Relaxed structures: Pnma Cr3C2(001) on Fm-3m PtIn2(111)

6 cells of Cr3C2(001) on 5 of PtIn2(111), with [120] along [1-21]; the film is strained by +0.9% and −3.7% in the plane and +1.4% along its normal. The learned potential PET-MAD placed the film on the substrate, for up to three pairs of terminations. DFT then relaxed up to 6 Å on each side of the interface, with the rest of the substrate held and the rest of the film rigid, and the same atoms of each slab alone.

The interface (48 C, 72 Cr, 40 In and 20 Pt atoms), relaxed in r2SCAN+rVV10:
180
Lattice="0 7.8221 0 -11.2903 -3.9111 0 0 0 38.4" pbc="T T F"
In -11.285 -1.303 6.971
In -6.769 -1.303 6.971
In -9.027 2.608 6.971
In -4.511 2.608 6.971
In -2.253 6.519 6.971
Pt -9.027 0 7.806
Pt -4.511 0 7.806
Pt -11.285 3.911 7.806
Pt -6.769 3.911 7.806
Pt -2.253 3.911 7.806
In -9.027 -2.606 8.732
In -11.285 1.305 8.732
In -6.769 1.305 8.732
In -2.253 1.305 8.732
In -4.511 5.216 8.732
In -11.287 -3.909 10.572
In -9.029 0.002 10.572
In -4.513 0.002 10.572
In -6.771 3.913 10.572
In -2.255 3.913 10.572
Pt -9.032 -2.607 11.489
Pt -6.774 1.304 11.489
Pt -2.258 1.304 11.489
Pt -4.516 5.215 11.489
Pt 0 5.215 11.489
In -6.774 -1.304 12.411
In -9.032 2.607 12.411
In -4.516 2.607 12.411
In 0 2.607 12.411
In -2.258 6.519 12.411
In -9.032 -2.607 14.254
In -6.774 1.304 14.254
In -2.258 1.304 14.254
In -4.516 5.215 14.254
In 0 5.215 14.254
Pt -6.748 -1.264 15.13
Pt -11.285 -1.331 15.178
Pt -9.065 2.597 15.154
Pt -4.477 2.618 15.154
Pt -2.287 6.51 15.203
In -6.784 3.916 15.932
In -9.046 0.009 16.079
In -4.514 0.044 16.194
In -2.199 3.922 16.203
In -0.038 7.749 16.187
In -6.952 -1.21 17.817
In -11.051 -1.486 17.866
In -9.083 2.454 17.889
In -4.479 2.773 17.866
In -2.367 6.55 17.998
Pt -6.845 3.891 18.596
Pt -4.393 0.296 19.053
Pt -0.051 7.627 19.193
Pt -8.983 -0.098 19.284
In -0.112 4.963 19.282
In -2.052 1.584 19.41
Pt -2.682 4.164 19.426
In -6.747 1.399 19.542
In -4.946 5.539 19.468
In -9.048 -2.884 19.584
Cr -4.691 2.268 21.398
Cr -6.603 4.34 21.491
Cr -0.991 6.194 21.527
Cr -10.317 0.346 21.638
Cr -2.841 0.362 21.62
Cr -8.483 -1.462 21.664
Cr -6.008 -0.979 21.718
Cr -0.406 0.9 21.716
Cr -9.883 2.883 21.696
Cr -7.988 0.869 21.807
Cr -2.313 2.935 21.783
Cr -4.072 4.785 21.794
C -6.51 2.438 22.022
C -10.353 -1.544 22.091
C -4.649 0.473 22.125
C -8.437 4.395 22.05
C -2.787 6.314 22.112
C -0.842 4.413 22.221
C -1.759 1.475 23.045
C -5.508 5.391 23.019
C -7.377 -0.471 23.1
C -9.306 1.497 23.073
C -11.158 3.448 23.054
C -3.632 3.419 23.115
Cr -6.059 0.983 23.335
Cr -7.937 2.912 23.291
Cr -9.807 -2.955 23.358
Cr -4.182 -1.006 23.374
Cr -0.425 2.902 23.368
Cr -2.289 4.873 23.409
Cr -5.53 3.459 23.611
Cr -7.386 -2.412 23.658
Cr -9.297 -0.456 23.746
Cr -1.754 -0.46 23.667
Cr -11.176 1.542 23.706
Cr -3.646 1.519 23.663
C -10.867 -2.091 24.9
C -5.227 -0.133 24.895
C -7.095 1.844 24.855
C -8.975 3.783 24.862
C -1.478 3.758 24.938
C -3.355 5.723 24.921
Cr -7.226 -0.289 25.141
Cr -9.104 1.693 25.146
Cr -1.6 1.656 25.141
Cr -10.993 3.635 25.145
Cr -5.363 5.557 25.136
Cr -3.487 3.614 25.161
Cr -9.096 -2.223 25.704
Cr -10.98 -0.252 25.703
Cr -3.459 -0.262 25.707
Cr -5.349 1.686 25.705
Cr -7.221 3.638 25.698
Cr -1.573 5.612 25.716
C -7.086 -2.078 26.008
C -8.961 -0.112 26.008
C -1.447 -0.124 26.007
C -10.852 1.839 26
C -3.34 1.823 26.007
C -5.22 3.782 26.015
Cr -11.182 -2.414 27.147
Cr -5.537 -0.459 27.147
Cr -7.419 1.497 27.147
Cr -9.3 3.452 27.147
Cr -1.773 3.452 27.147
Cr -3.655 5.408 27.147
Cr -7.91 -0.971 27.534
Cr -9.791 0.985 27.534
Cr -2.264 0.985 27.534
Cr -4.146 2.941 27.534
Cr -6.028 4.896 27.534
Cr -0.383 6.852 27.534
C -9.291 -2.444 27.739
C -11.173 -0.488 27.739
C -3.646 -0.488 27.739
C -5.528 1.467 27.739
C -7.409 3.423 27.739
C -1.764 5.378 27.739
C -6.6 -1.568 28.914
C -8.482 0.387 28.914
C -0.955 0.387 28.914
C -10.364 2.343 28.914
C -2.837 2.343 28.914
C -4.719 4.298 28.914
Cr -9.848 -1.067 29.125
Cr -4.203 0.888 29.125
Cr -6.085 2.844 29.125
Cr -7.967 4.799 29.125
Cr -0.44 4.799 29.125
Cr -2.322 6.755 29.125
Cr -10.321 -3.519 29.365
Cr -4.676 -1.564 29.365
Cr -6.557 0.392 29.365
Cr -8.439 2.347 29.365
Cr -0.912 2.348 29.365
Cr -2.794 4.303 29.365
C -8.716 -1.843 30.702
C -10.598 0.112 30.702
C -3.071 0.112 30.702
C -4.953 2.068 30.702
C -6.834 4.024 30.702
C -1.189 5.979 30.702
Cr -6.756 -1.723 30.904
Cr -8.638 0.233 30.904
Cr -1.111 0.233 30.904
Cr -10.52 2.188 30.904
Cr -2.993 2.188 30.904
Cr -4.874 4.144 30.904
Cr -10.57 -1.828 31.308
Cr -4.925 0.128 31.308
Cr -6.806 2.083 31.308
Cr -8.688 4.039 31.308
Cr -1.161 4.039 31.308
Cr -3.043 5.994 31.308
C -6.823 0.138 31.461
C -8.705 2.094 31.461
C -1.178 2.094 31.461
C -10.587 4.049 31.461
C -3.06 4.049 31.461
C -4.942 6.005 31.461

The strained slab of Pnma Cr3C2(001) alone (48 C and 72 Cr atoms), relaxed in r2SCAN+rVV10:
120
Lattice="0 7.8221 0 -11.2903 -3.9111 0 0 0 23.04" pbc="T T F"
Cr -8.451 -1.517 6.606
Cr -10.333 0.439 6.606
Cr -2.806 0.439 6.606
Cr -4.688 2.394 6.606
Cr -6.569 4.35 6.606
Cr -0.924 6.305 6.606
Cr -6.077 -1.031 6.784
Cr -7.958 0.924 6.784
Cr -0.431 0.924 6.784
Cr -9.84 2.88 6.784
Cr -2.313 2.88 6.784
Cr -4.195 4.835 6.784
C -10.343 -1.491 7.004
C -4.698 0.464 7.004
C -6.58 2.42 7.004
C -8.462 4.376 7.004
C -0.935 4.375 7.003
C -2.817 6.331 7.004
C -7.405 -0.455 8.077
C -9.287 1.5 8.077
C -1.76 1.5 8.077
C -11.168 3.456 8.078
C -3.642 3.456 8.078
C -5.523 5.411 8.078
Cr -9.825 -2.923 8.338
Cr -4.179 -0.968 8.338
Cr -6.061 0.988 8.338
Cr -7.943 2.943 8.338
Cr -0.416 2.944 8.338
Cr -2.297 4.899 8.338
Cr -7.436 -2.404 8.653
Cr -9.318 -0.448 8.653
Cr -1.791 -0.448 8.653
Cr -11.199 1.507 8.653
Cr -3.672 1.507 8.654
Cr -5.554 3.463 8.653
C -10.877 -2.062 9.862
C -5.232 -0.107 9.862
C -7.114 1.849 9.862
C -8.996 3.804 9.862
C -1.469 3.804 9.862
C -3.351 5.76 9.862
Cr -7.252 -0.269 10.135
Cr -9.134 1.687 10.135
Cr -1.607 1.687 10.135
Cr -11.016 3.643 10.135
Cr -3.489 3.643 10.135
Cr -5.371 5.598 10.135
Cr -9.123 -2.209 10.702
Cr -11.004 -0.253 10.702
Cr -3.477 -0.253 10.702
Cr -5.359 1.703 10.702
Cr -7.241 3.658 10.702
Cr -1.596 5.614 10.702
C -7.11 -2.062 10.994
C -8.991 -0.106 10.994
C -1.464 -0.107 10.994
C -10.873 1.849 10.994
C -3.346 1.849 10.994
C -5.228 3.805 10.994
Cr -11.202 -2.399 12.137
Cr -5.557 -0.444 12.137
Cr -7.438 1.512 12.137
Cr -9.32 3.467 12.137
Cr -1.793 3.467 12.137
Cr -3.675 5.423 12.137
Cr -7.929 -0.956 12.524
Cr -9.811 1 12.524
Cr -2.284 1 12.524
Cr -4.166 2.956 12.524
Cr -6.048 4.911 12.524
Cr -0.403 6.867 12.524
C -9.311 -2.429 12.729
C -11.193 -0.474 12.729
C -3.666 -0.473 12.729
C -5.547 1.482 12.729
C -7.429 3.438 12.729
C -1.784 5.393 12.729
C -6.62 -1.553 13.903
C -8.502 0.402 13.903
C -0.975 0.402 13.903
C -10.384 2.358 13.903
C -2.857 2.358 13.903
C -4.739 4.313 13.903
Cr -9.868 -1.052 14.114
Cr -4.223 0.903 14.114
Cr -6.105 2.858 14.114
Cr -7.987 4.814 14.114
Cr -0.46 4.814 14.114
Cr -2.341 6.77 14.114
Cr -10.341 -3.504 14.354
Cr -4.696 -1.549 14.354
Cr -6.577 0.407 14.354
Cr -8.459 2.362 14.354
Cr -0.932 2.362 14.354
Cr -2.814 4.318 14.354
C -8.736 -1.828 15.691
C -10.618 0.127 15.691
C -3.091 0.127 15.691
C -4.973 2.083 15.691
C -6.854 4.038 15.691
C -1.209 5.994 15.691
Cr -6.776 -1.708 15.893
Cr -8.658 0.247 15.893
Cr -1.131 0.247 15.893
Cr -10.539 2.203 15.893
Cr -3.013 2.203 15.893
Cr -4.894 4.159 15.893
Cr -10.589 -1.813 16.298
Cr -4.944 0.143 16.298
Cr -6.826 2.098 16.298
Cr -8.708 4.054 16.298
Cr -1.181 4.053 16.298
Cr -3.063 6.009 16.298
C -6.843 0.153 16.451
C -8.725 2.108 16.451
C -1.198 2.108 16.451
C -10.607 4.064 16.451
C -3.08 4.064 16.451
C -4.962 6.019 16.451

The interface (48 C, 72 Cr, 40 In and 20 Pt atoms), relaxed in r2SCAN+rVV10:
180
Lattice="0 7.8221 0 -11.2903 -3.9111 0 0 0 38.4" pbc="T T F"
In -11.285 -1.303 6.912
In -6.769 -1.303 6.912
In -9.027 2.608 6.912
In -4.511 2.608 6.912
In -2.253 6.519 6.912
Pt -9.027 0 7.747
Pt -4.511 0 7.747
Pt -11.285 3.911 7.747
Pt -6.769 3.911 7.747
Pt -2.253 3.911 7.747
In -9.027 -2.606 8.673
In -11.285 1.305 8.673
In -6.769 1.305 8.673
In -2.253 1.305 8.673
In -4.511 5.216 8.673
In -11.287 -3.909 10.513
In -9.029 0.002 10.513
In -4.513 0.002 10.513
In -6.771 3.913 10.513
In -2.255 3.913 10.513
Pt -9.032 -2.607 11.429
Pt -6.774 1.304 11.429
Pt -2.258 1.304 11.429
Pt -4.516 5.215 11.429
Pt 0 5.215 11.429
In -6.774 -1.304 12.351
In -9.032 2.607 12.351
In -4.516 2.607 12.351
In 0 2.607 12.351
In -2.258 6.519 12.351
In -9.032 -2.607 14.194
In -6.774 1.304 14.194
In -2.258 1.304 14.194
In -4.516 5.215 14.194
In 0 5.215 14.194
Pt -11.277 -1.329 15.106
Pt -6.732 -1.292 15.102
Pt -9.082 2.624 15.103
Pt -4.506 2.568 15.104
Pt -2.249 6.528 15.152
In -6.769 3.895 15.912
In -9.007 -0.002 15.954
In -2.248 3.914 16
In -0.032 0.008 16.143
In -4.478 -0.025 16.152
In -6.713 -1.276 17.844
In -4.473 2.501 17.843
In -9.125 2.689 17.845
In -0.026 2.592 17.851
In -2.265 6.592 17.975
Pt -6.777 3.889 18.58
Pt -9.095 0.076 18.651
Pt -2.258 3.927 18.716
Pt -11.257 -3.812 19.115
Pt -4.524 -0.069 19.161
In -6.843 1.316 19.343
In -8.915 -2.488 19.417
In -0.006 5.23 19.538
In -4.57 4.982 19.556
In -2.271 1.444 19.683
C -4.046 0.408 21.398
C -7.865 4.276 21.622
Cr -2.26 4.281 21.625
C -9.756 -1.605 21.686
Cr -5.953 0.393 21.729
Cr -7.866 2.33 21.709
C -5.956 2.34 21.698
Cr -0.374 2.275 21.673
C -0.362 4.248 21.704
Cr -9.78 4.258 21.732
C -2.224 6.237 21.681
Cr -4.106 6.3 21.735
Cr -9.788 0.283 22.096
Cr -6.02 4.222 22.109
Cr -0.393 6.18 22.137
Cr -7.919 -1.67 22.163
Cr -2.275 0.298 22.184
Cr -4.128 2.246 22.173
C -5.94 -1.517 22.439
C -7.817 0.398 22.428
C -9.702 2.35 22.422
C -0.321 0.39 22.468
C -2.176 2.371 22.46
C -4.044 4.336 22.466
Cr -9.982 -1.826 23.718
Cr -4.332 0.139 23.725
Cr -6.208 2.103 23.723
Cr -8.085 4.044 23.718
Cr -0.563 4.046 23.709
Cr -2.449 5.998 23.726
Cr -8.579 1.573 23.938
Cr -6.7 -0.373 23.956
Cr -1.046 1.587 23.963
Cr -10.455 3.526 23.957
Cr -2.919 3.547 23.96
Cr -4.82 5.5 23.955
C -8.075 -1.838 24.189
C -9.957 0.116 24.181
C -2.434 0.127 24.206
C -4.3 2.081 24.19
C -6.186 4.041 24.18
C -0.552 5.977 24.201
C -11.017 -2.902 25.344
C -5.374 -0.938 25.342
C -7.255 1.016 25.337
C -9.132 2.963 25.34
C -3.492 4.928 25.345
C -1.607 2.97 25.351
Cr -8.626 -0.451 25.55
Cr -10.504 1.503 25.552
Cr -2.983 1.511 25.562
Cr -4.863 3.467 25.551
Cr -6.746 5.419 25.555
Cr -1.1 7.371 25.557
Cr -9.12 -2.921 25.891
Cr -11.002 -0.962 25.895
Cr -3.477 -0.961 25.896
Cr -5.358 0.993 25.895
Cr -7.24 2.949 25.897
Cr -1.592 4.905 25.902
C -7.557 -1.294 27.081
C -9.439 0.661 27.081
C -1.912 0.662 27.081
C -3.794 2.617 27.081
C -5.675 4.573 27.081
C -0.03 6.528 27.081
Cr -11.189 -3.097 27.368
Cr -5.544 -1.141 27.368
Cr -7.426 0.814 27.368
Cr -9.307 2.77 27.368
Cr -1.781 2.77 27.368
Cr -3.662 4.725 27.368
Cr -9.311 -1.147 27.925
Cr -11.192 0.808 27.925
Cr -3.666 0.808 27.925
Cr -5.547 2.764 27.925
Cr -7.429 4.719 27.925
Cr -1.784 6.675 27.925
C -9.439 -3.251 28.209
C -3.794 -1.296 28.209
C -5.675 0.66 28.209
C -7.557 2.616 28.209
C -0.03 2.615 28.209
C -1.912 4.571 28.209
Cr -7.211 -0.935 29.387
Cr -9.093 1.021 29.387
Cr -1.566 1.021 29.387
Cr -10.975 2.977 29.387
Cr -3.448 2.976 29.387
Cr -5.33 4.932 29.387
Cr -10.473 -2.383 29.762
Cr -4.828 -0.428 29.762
Cr -6.71 1.528 29.762
Cr -8.592 3.483 29.762
Cr -1.065 3.483 29.762
Cr -2.946 5.439 29.762
C -9.13 -0.93 29.983
C -11.012 1.026 29.983
C -3.485 1.026 29.983
C -5.367 2.982 29.983
C -7.248 4.937 29.983
C -1.603 6.893 29.983
C -6.197 0.111 31.047
C -8.078 2.066 31.047
C -0.551 2.066 31.047
C -9.96 4.022 31.047
C -2.433 4.022 31.047
C -4.315 5.977 31.047
Cr -8.562 -2.298 31.296
Cr -10.443 -0.343 31.296
Cr -2.917 -0.343 31.296
Cr -4.798 1.613 31.296
Cr -6.68 3.569 31.296
Cr -1.035 5.524 31.296
Cr -6.209 -1.816 31.47
Cr -8.091 0.14 31.47
Cr -0.564 0.14 31.47
Cr -9.973 2.095 31.47
Cr -2.446 2.095 31.47
Cr -4.328 4.051 31.47

The strained slab of Pnma Cr3C2(001) alone (48 C and 72 Cr atoms), relaxed in r2SCAN+rVV10:
120
Lattice="0 7.8221 0 -11.2903 -3.9111 0 0 0 23.04" pbc="T T F"
C -9.79 -1.643 6.623
C -4.144 0.312 6.623
C -6.026 2.268 6.623
C -7.908 4.223 6.623
C -0.381 4.223 6.623
C -2.263 6.179 6.623
Cr -6.027 0.338 6.777
Cr -7.909 2.293 6.777
Cr -0.382 2.293 6.777
Cr -9.791 4.249 6.777
Cr -2.264 4.249 6.777
Cr -4.146 6.205 6.777
Cr -7.968 -1.728 7.137
Cr -9.85 0.228 7.137
Cr -2.323 0.228 7.137
Cr -4.204 2.183 7.137
Cr -6.086 4.139 7.137
Cr -0.441 6.095 7.137
C -6.013 -1.623 7.378
C -7.895 0.333 7.378
C -0.368 0.333 7.378
C -9.777 2.288 7.378
C -2.25 2.288 7.378
C -4.131 4.244 7.378
Cr -10.006 -1.854 8.716
Cr -4.361 0.101 8.716
Cr -6.242 2.057 8.716
Cr -8.124 4.013 8.716
Cr -0.597 4.013 8.716
Cr -2.479 5.968 8.716
Cr -6.726 -0.409 8.928
Cr -8.608 1.547 8.928
Cr -1.081 1.547 8.928
Cr -10.49 3.502 8.928
Cr -2.963 3.502 8.928
Cr -4.845 5.458 8.928
C -8.099 -1.862 9.165
C -9.981 0.094 9.165
C -2.454 0.094 9.165
C -4.336 2.049 9.165
C -6.217 4.005 9.165
C -0.572 5.961 9.165
C -11.053 -2.94 10.316
C -5.408 -0.984 10.316
C -7.29 0.971 10.316
C -9.172 2.927 10.316
C -1.645 2.927 10.316
C -3.526 4.882 10.316
Cr -8.666 -0.49 10.532
Cr -10.548 1.465 10.532
Cr -3.021 1.465 10.532
Cr -4.902 3.421 10.532
Cr -6.784 5.376 10.532
Cr -1.139 7.332 10.532
Cr -9.159 -2.962 10.888
Cr -11.041 -1.007 10.888
Cr -3.514 -1.007 10.888
Cr -5.396 0.949 10.888
Cr -7.278 2.904 10.888
Cr -1.633 4.86 10.888
C -7.598 -1.339 12.06
C -9.479 0.617 12.06
C -1.953 0.617 12.06
C -3.834 2.572 12.06
C -5.716 4.528 12.06
C -0.071 6.484 12.06
Cr -11.23 -3.142 12.346
Cr -5.585 -1.186 12.346
Cr -7.466 0.769 12.346
Cr -9.348 2.725 12.346
Cr -1.821 2.725 12.346
Cr -3.703 4.681 12.346
Cr -9.351 -1.192 12.904
Cr -11.233 0.764 12.904
Cr -3.706 0.764 12.904
Cr -5.588 2.719 12.904
Cr -7.47 4.675 12.904
Cr -1.825 6.63 12.904
C -5.716 0.615 13.187
C -7.598 2.571 13.187
C -0.071 2.571 13.187
C -9.48 4.527 13.187
C -1.953 4.527 13.187
C -3.834 6.482 13.187
Cr -7.252 -0.979 14.365
Cr -9.134 0.976 14.365
Cr -1.607 0.976 14.365
Cr -11.015 2.932 14.365
Cr -3.489 2.932 14.365
Cr -5.37 4.887 14.365
Cr -10.514 -2.428 14.741
Cr -4.869 -0.472 14.741
Cr -6.751 1.483 14.741
Cr -8.632 3.439 14.741
Cr -1.105 3.439 14.741
Cr -2.987 5.394 14.741
C -9.171 -0.974 14.962
C -11.053 0.981 14.962
C -3.526 0.981 14.962
C -5.407 2.937 14.962
C -7.289 4.892 14.962
C -1.644 6.848 14.962
C -6.237 0.066 16.026
C -8.119 2.022 16.026
C -0.592 2.022 16.026
C -10.001 3.977 16.026
C -2.474 3.977 16.026
C -4.356 5.933 16.026
Cr -8.602 -2.343 16.274
Cr -10.484 -0.387 16.274
Cr -2.957 -0.387 16.274
Cr -4.839 1.568 16.274
Cr -6.721 3.524 16.274
Cr -1.075 5.479 16.274
Cr -6.25 -1.861 16.449
Cr -8.132 0.095 16.449
Cr -0.605 0.095 16.449
Cr -10.014 2.051 16.449
Cr -2.487 2.051 16.449
Cr -4.368 4.006 16.449
